Relaxed surfaces of Ti2CN (P4/nmm)

Miller indices refer to the conventional cell with roughly a = 3.0 Å, c = 8.6 Å. A slab's termination, or an adsorbate's site, needn't be the most stable one. Unless it was free, the lattice is the bulk crystal's, which may come from another functional.

A (001) slab (2 C, 2 N and 4 Ti atoms), relaxed in RPBE:
8
Lattice="3.0483 0 0 0 3.0483 0 0 0 21.2338" pbc="T T F"
N 0.762 0.762 7.33
Ti 2.286 2.286 7.488
C 2.286 2.286 9.489
Ti 0.762 0.762 9.565
C 0.762 0.762 11.744
Ti 2.286 2.286 11.669
Ti 0.762 0.762 13.746
N 2.286 2.286 13.904

A (001) slab with H added as an adsorbate (8 C, 1 H, 8 N and 16 Ti atoms), relaxed in RPBE with the first 16 atoms held:
33
Lattice="6.0966 0 0 0 6.0966 0 0 0 21.2338" pbc="T T F"
N 0.762 0.762 6.08
N 3.81 0.762 6.08
N 0.762 3.81 6.08
N 3.81 3.81 6.08
Ti 2.286 2.286 6.238
Ti 5.334 2.286 6.238
Ti 2.286 5.334 6.238
Ti 5.334 5.334 6.238
C 2.286 2.286 8.239
C 5.334 2.286 8.239
C 2.286 5.334 8.239
C 5.334 5.334 8.239
Ti 0.762 0.762 8.315
Ti 3.81 0.762 8.315
Ti 0.762 3.81 8.315
Ti 3.81 3.81 8.315
Ti 2.286 2.286 10.352
Ti 5.334 2.286 10.419
Ti 2.286 5.334 10.419
Ti 5.334 5.334 10.402
C 0.768 0.768 10.496
C 3.805 0.768 10.496
C 0.768 3.805 10.496
C 3.805 3.805 10.496
Ti 0.721 0.721 12.496
Ti 3.851 0.721 12.496
Ti 0.721 3.851 12.496
Ti 3.851 3.851 12.496
N 5.334 2.286 12.683
N 2.286 5.334 12.683
N 5.334 5.334 12.663
N 2.286 2.286 12.946
H 2.286 2.286 13.982

A (001) slab with H added as an adsorbate (8 C, 1 H, 8 N and 16 Ti atoms), relaxed in RPBE with the first 16 atoms held:
33
Lattice="6.0966 0 0 0 6.0966 0 0 0 21.2338" pbc="T T F"
N 0.762 0.762 6.08
N 3.81 0.762 6.08
N 0.762 3.81 6.08
N 3.81 3.81 6.08
Ti 2.286 2.286 6.238
Ti 5.334 2.286 6.238
Ti 2.286 5.334 6.238
Ti 5.334 5.334 6.238
C 2.286 2.286 8.239
C 5.334 2.286 8.239
C 2.286 5.334 8.239
C 5.334 5.334 8.239
Ti 0.762 0.762 8.315
Ti 3.81 0.762 8.315
Ti 0.762 3.81 8.315
Ti 3.81 3.81 8.315
Ti 2.273 2.3 10.437
Ti 5.348 2.3 10.437
Ti 2.273 5.321 10.437
Ti 5.348 5.321 10.437
C 0.762 0.762 10.497
C 3.81 0.762 10.477
C 0.762 3.81 10.478
C 3.81 3.81 10.497
Ti 0.762 0.762 12.515
Ti 3.81 0.762 12.48
Ti 3.81 3.81 12.515
N 2.301 2.271 12.627
N 5.32 2.271 12.627
N 2.301 5.349 12.627
N 5.32 5.349 12.627
Ti 0.762 3.81 12.671
H 0.762 3.81 14.451
